Relaxed surfaces of TaLuCa2N4 (P2/c)

Miller indices refer to the conventional cell with roughly a = 5.8 Å, b = 6.6 Å, c = 5.7 Å, beta = 109.3°. A slab's termination, or an adsorbate's site, needn't be the most stable one. Unless it was free, the lattice is the bulk crystal's, which may come from another functional.

A (10-1) slab (12 Ca, 6 Lu, 24 N and 6 Ta atoms), relaxed in r2SCAN:
48
Lattice="6.6017 0 0 0 6.736 0 0 0 27.404" pbc="T T F"
N 5.963 0.634 7.744
Ca 0.822 2.627 7.676
Ca 4.136 2.572 7.701
N 2.344 4.493 7.84
N 2.395 0.713 7.856
Lu 4.214 5.936 7.872
N 5.804 4.326 8.096
Ta 0.959 6.085 8.054
N 0.884 5.973 9.994
Ta 5.693 4.212 10.11
Lu 2.468 4.324 10.14
N 4.291 5.809 10.12
Ca 2.522 1.042 10.198
Ca 5.831 0.969 10.19
N 4.265 2.822 10.16
N 0.752 2.836 10.358
N 5.85 4.26 12.35
N 2.345 4.238 12.494
Ca 0.796 6.125 12.513
Ca 4.15 6.07 12.495
N 2.331 1.273 12.557
Lu 4.18 2.731 12.564
Ta 0.916 2.812 12.556
N 5.802 1.155 12.75
N 0.8 2.731 14.654
Ta 5.686 1.074 14.848
Lu 2.422 1.156 14.84
N 4.271 2.613 14.847
Ca 5.806 4.497 14.891
Ca 2.451 4.552 14.909
N 4.256 6.384 14.91
N 0.752 6.362 15.054
N 5.849 1.05 17.046
N 2.336 1.064 17.244
Ca 4.079 2.844 17.206
Ca 0.771 2.917 17.214
N 2.31 4.813 17.284
Lu 4.134 6.298 17.264
Ta 0.908 6.41 17.294
N 5.718 4.649 17.41
N 0.798 6.297 19.308
Ta 5.643 4.538 19.35
N 4.207 3.173 19.548
Lu 2.388 4.686 19.532
N 4.258 6.13 19.564
Ca 2.466 1.314 19.703
Ca 5.779 1.259 19.728
N 0.638 3.252 19.66

A (121) slab (20 Ca, 10 Lu, 40 N and 10 Ta atoms), relaxed in r2SCAN:
80
Lattice="9.4097 0 0 -0.2473 9.4284 0 0 0 25.1535" pbc="T T F"
Ca 1.039 9.264 7.628
Ca 8.21 6.941 7.748
Ca 3.535 2.313 7.755
Ca 5.818 4.671 7.765
N 8.029 9.413 7.791
Lu 8.339 2.293 7.911
N 1.187 2.611 7.857
N 3.283 4.819 7.882
N 1.261 6.794 7.939
N 5.485 7.009 7.86
N 3.392 9.065 7.913
Lu 5.767 9.3 7.851
N 5.947 2.229 8.097
Ta 1.239 4.633 8.15
N 8.404 4.601 8.107
Ta 3.474 7.009 8.124
N 5.994 0.125 10.128
Ta 5.931 2.157 10.08
N 8.135 2.406 10.135
N 1.158 4.644 10.083
N 3.463 7.025 10.066
Ca 1.289 2.228 10.236
N 6.119 4.494 10.223
Ta 8.113 4.623 10.199
Lu 1.092 6.989 10.236
Ca 5.877 6.98 10.233
Ca 8.147 9.323 10.157
Lu 3.414 9.372 10.226
N 3.854 2.194 10.29
Ca 3.642 4.55 10.252
N 8.235 6.72 10.255
N 1.123 9.273 10.479
N 8.286 4.592 12.324
N 5.811 2.236 12.448
N 3.582 0.019 12.528
Ca 8.362 2.18 12.53
Ca 1.276 4.512 12.547
N 1.157 7.152 12.53
Ta 1.078 9.275 12.498
N 1.494 2.017 12.625
N 3.671 4.312 12.623
Lu 5.976 4.545 12.589
Lu 8.263 6.92 12.565
Ca 3.553 6.953 12.607
Ca 5.877 9.284 12.624
Ta 3.75 2.189 12.655
N 8.428 9.228 12.706
N 5.953 6.872 12.829
N 3.705 2.191 14.674
Lu 1.415 2.092 14.927
Lu 3.736 4.476 14.917
Ca 8.361 4.484 14.92
N 6.003 4.745 14.899
Ca 1.187 6.914 14.902
N 8.119 6.97 14.93
Ca 3.539 9.236 14.918
N 0.974 9.27 14.864
N 8.492 1.911 15.025
Ca 6.091 2.142 14.997
Ta 6.125 6.841 14.955
N 6.103 9.058 15.019
N 1.366 4.44 15.088
N 3.671 6.82 15.07
Ta 8.307 9.307 15.073
Ta 1.354 4.455 17.03
Ta 3.589 6.831 17.004
N 5.834 6.863 17.047
N 8.292 9.235 17.057
N 1.437 2.399 17.241
N 3.567 4.671 17.214
Lu 5.9 9.171 17.243
Lu 8.471 2.164 17.302
N 8.753 4.455 17.293
N 1.545 6.645 17.271
N 3.641 8.853 17.296
N 6.209 2.051 17.363
Ca 6.028 4.524 17.405
Ca 8.42 6.793 17.388
Ca 1.294 9.151 17.398
Ca 3.789 2.2 17.526
